Relaxed crystal structures

Ho2Ni3Si5 (Ibam), relaxed in r2SCAN:
{"group": "Ibam", "cell": {"a": 9.521, "b": 11.009, "c": 5.604}, "sites": [["Ho", "8j", 0.2363, 0.3689, 0], ["Ni", "4a", 0, 0, 0.25], ["Ni", "8j", 0.1136, 0.6338, 0], ["Si", "4b", 0.5, 0, 0.25], ["Si", "8g", 0, 0.235, 0.25], ["Si", "8j", 0.1514, 0.1076, 0]]}

Ho2Fe3Si5 (P4/mnc), relaxed in r2SCAN:
{"group": "P4/mnc", "cell": {"a": 10.289, "c": 5.45}, "sites": [["Ho", "8h", 0.0689, 0.2372, 0], ["Fe", "8h", 0.3763, 0.3543, 0], ["Fe", "4d", 0, 0.5, 0.25], ["Si", "8g", 0.1775, 0.6775, 0.25], ["Si", "4e", 0, 0, 0.2701], ["Si", "8h", 0.1788, 0.4793, 0]]}

Ca2Al3Si5 (Pm), relaxed in r2SCAN:
{"group": "Pm", "cell": {"a": 7.138, "b": 4.183, "c": 6.939, "beta": 89.71}, "sites": [["Ca", "1a", 0, 0, 0], ["Ca", "1b", 0.4962, 0.5, 0.0098], ["Al", "1a", 0.3347, 0, 0.6449], ["Al", "1b", 0.8257, 0.5, 0.6432], ["Al", "1a", 0.6691, 0, 0.3804], ["Si", "1b", 0.1681, 0.5, 0.3742], ["Si", "1a", 0.3256, 0, 0.2799], ["Si", "1b", 0.8402, 0.5, 0.2756], ["Si", "1a", 0.6645, 0, 0.7472], ["Si", "1b", 0.165, 0.5, 0.7269]]}

Sr2Ca3Si5 (Cmcm), relaxed in r2SCAN:
{"group": "Cmcm", "cell": {"a": 23.33, "b": 10.938, "c": 3.963}, "sites": [["Ca", "4c", 0, 0.1377, 0.25], ["Sr", "8g", 0.1992, 0.1397, 0.25], ["Ca", "8g", 0.4029, 0.1361, 0.25], ["Si", "4c", 0, 0.4327, 0.25], ["Si", "8g", 0.1951, 0.4343, 0.25], ["Si", "8g", 0.404, 0.4332, 0.25]]}

Mg2Al3Si5 (Pm), relaxed in r2SCAN:
{"group": "Pm", "cell": {"a": 6.918, "b": 4.117, "c": 6.605, "beta": 90.03}, "sites": [["Mg", "1a", 0, 0, 0], ["Mg", "1b", 0.5019, 0.5, 0.0049], ["Al", "1a", 0.3322, 0, 0.6466], ["Al", "1b", 0.8286, 0.5, 0.6444], ["Al", "1a", 0.6731, 0, 0.3733], ["Si", "1b", 0.1767, 0.5, 0.3815], ["Si", "1a", 0.3252, 0, 0.2581], ["Si", "1b", 0.8478, 0.5, 0.256], ["Si", "1a", 0.667, 0, 0.7654], ["Si", "1b", 0.1675, 0.5, 0.7567]]}

Li2Rh3Si5 (Ibam), relaxed in r2SCAN:
{"group": "Ibam", "cell": {"a": 9.067, "b": 12.47, "c": 5.295}, "sites": [["Li", "8j", 0.2274, 0.3311, 0], ["Rh", "4a", 0, 0, 0.25], ["Rh", "8j", 0.08, 0.647, 0], ["Si", "4b", 0.5, 0, 0.25], ["Si", "8g", 0, 0.202, 0.25], ["Si", "8j", 0.1787, 0.0933, 0]]}

Li3Mg2Si5 (P4/mmm), relaxed in r2SCAN:
{"group": "P4/mmm", "cell": {"a": 2.741, "c": 20.243}, "sites": [["Li", "1c", 0.5, 0.5, 0], ["Mg", "2h", 0.5, 0.5, 0.2004], ["Li", "2h", 0.5, 0.5, 0.4019], ["Si", "2g", 0, 0, 0.0989], ["Si", "2g", 0, 0, 0.302], ["Si", "1b", 0, 0, 0.5]]}

Mg2Al3Si5 (P4/mmm), relaxed in r2SCAN:
{"group": "P4/mmm", "cell": {"a": 2.88, "c": 18.966}, "sites": [["Al", "1c", 0.5, 0.5, 0], ["Mg", "2h", 0.5, 0.5, 0.2023], ["Al", "2h", 0.5, 0.5, 0.4042], ["Si", "2g", 0, 0, 0.0955], ["Si", "2g", 0, 0, 0.3084], ["Si", "1b", 0, 0, 0.5]]}
